Relaxed crystal structures

ZrVSi (P4/nmm), relaxed in PBE:
{"group": "P4/nmm", "origin": 2, "cell": {"a": 3.687, "c": 7.242}, "sites": [["Zr", "2c", 0.25, 0.25, 0.3592], ["V", "2a", 0.75, 0.25, 0], ["Si", "2c", 0.25, 0.25, 0.7546]]}

ZrNb2Si6 (C222), relaxed in PBE:
{"group": "C222", "cell": {"a": 4.896, "b": 8.409, "c": 6.704}, "sites": [["Zr", "2b", 0, 0.5, 0], ["Nb", "4k", 0.25, 0.25, 0.3323], ["Si", "4g", 0, 0.156, 0], ["Si", "8l", 0.2399, 0.9179, 0.3379]]}

FeSiS (P21/c), relaxed in PBE:
{"group": "P2_1/c", "cell": {"a": 5.749, "b": 5.73, "c": 5.703, "beta": 122.44}, "sites": [["Fe", "4e", 0.2375, -0.0103, 0.2424], ["Si", "4e", 0.3409, 0.3502, 0.1633], ["S", "4e", 0.1614, 0.6198, 0.3331]]}

ZrCoSi3 (Cmmm), relaxed in PBE:
{"group": "Cmmm", "cell": {"a": 3.854, "b": 20.566, "c": 3.802}, "sites": [["Zr", "4j", 0, 0.1717, 0.5], ["Co", "4i", 0, 0.3875, 0], ["Si", "4i", 0, 0.2825, 0], ["Si", "4i", 0, 0.0579, 0], ["Si", "4j", 0, 0.4423, 0.5]]}

ZrFeSi3 (Cmmm), relaxed in PBE:
{"group": "Cmmm", "cell": {"a": 3.873, "b": 20.671, "c": 3.822}, "sites": [["Zr", "4j", 0, 0.1735, 0.5], ["Fe", "4i", 0, 0.3889, 0], ["Si", "4i", 0, 0.2834, 0], ["Si", "4i", 0, 0.0582, 0], ["Si", "4j", 0, 0.4419, 0.5]]}

ZrCo2Si4 (Cmcm), relaxed in PBE:
{"group": "Cmcm", "cell": {"a": 3.79, "b": 26.616, "c": 3.864}, "sites": [["Zr", "4c", 0, 0.0613, 0.25], ["Co", "4c", 0, 0.3942, 0.25], ["Co", "4c", 0, 0.2007, 0.25], ["Si", "4c", 0, 0.4754, 0.25], ["Si", "4c", 0, 0.8484, 0.25], ["Si", "4c", 0, 0.6505, 0.25], ["Si", "4c", 0, 0.7505, 0.25]]}

ZrCoSi2 (Cmcm), relaxed in PBE:
{"group": "Cmcm", "cell": {"a": 3.829, "b": 15.554, "c": 3.963}, "sites": [["Zr", "4c", 0, 0.1032, 0.25], ["Co", "4c", 0, 0.3219, 0.25], ["Si", "4c", 0, 0.4602, 0.25], ["Si", "4c", 0, 0.7485, 0.25]]}

ZrCo2Si5 (Cmmm), relaxed in PBE:
{"group": "Cmmm", "cell": {"a": 3.86, "b": 30.808, "c": 3.814}, "sites": [["Zr", "4j", 0, 0.198, 0.5], ["Co", "4i", 0, 0.3415, 0], ["Co", "2b", 0.5, 0, 0], ["Co", "2d", 0, 0, 0.5], ["Si", "4i", 0, 0.2713, 0], ["Si", "4i", 0, 0.1228, 0], ["Si", "4j", 0, 0.3774, 0.5], ["Si", "4i", 0, 0.046, 0], ["Si", "4j", 0, 0.4541, 0.5]]}

ZrCo3Si6 (Cmcm), no spin, relaxed in PBE:
{"group": "Cmcm", "cell": {"a": 3.787, "b": 37.43, "c": 3.835}, "sites": [["Zr", "4c", 0, 0.0436, 0.25], ["Co", "4c", 0, 0.4246, 0.25], ["Co", "4c", 0, 0.1435, 0.25], ["Co", "4c", 0, 0.2856, 0.25], ["Si", "4c", 0, 0.4823, 0.25], ["Si", "4c", 0, 0.8916, 0.25], ["Si", "4c", 0, 0.6078, 0.25], ["Si", "4c", 0, 0.8213, 0.25], ["Si", "4c", 0, 0.6793, 0.25], ["Si", "4c", 0, 0.7497, 0.25]]}

V2SiS (P-6m2), relaxed in PBE:
{"group": "P-6m2", "cell": {"a": 3.061, "c": 6.619}, "sites": [["V", "2g", 0, 0, 0.2663], ["Si", "1c", "1/3", "2/3", 0], ["S", "1f", "2/3", "1/3", 0.5]]}
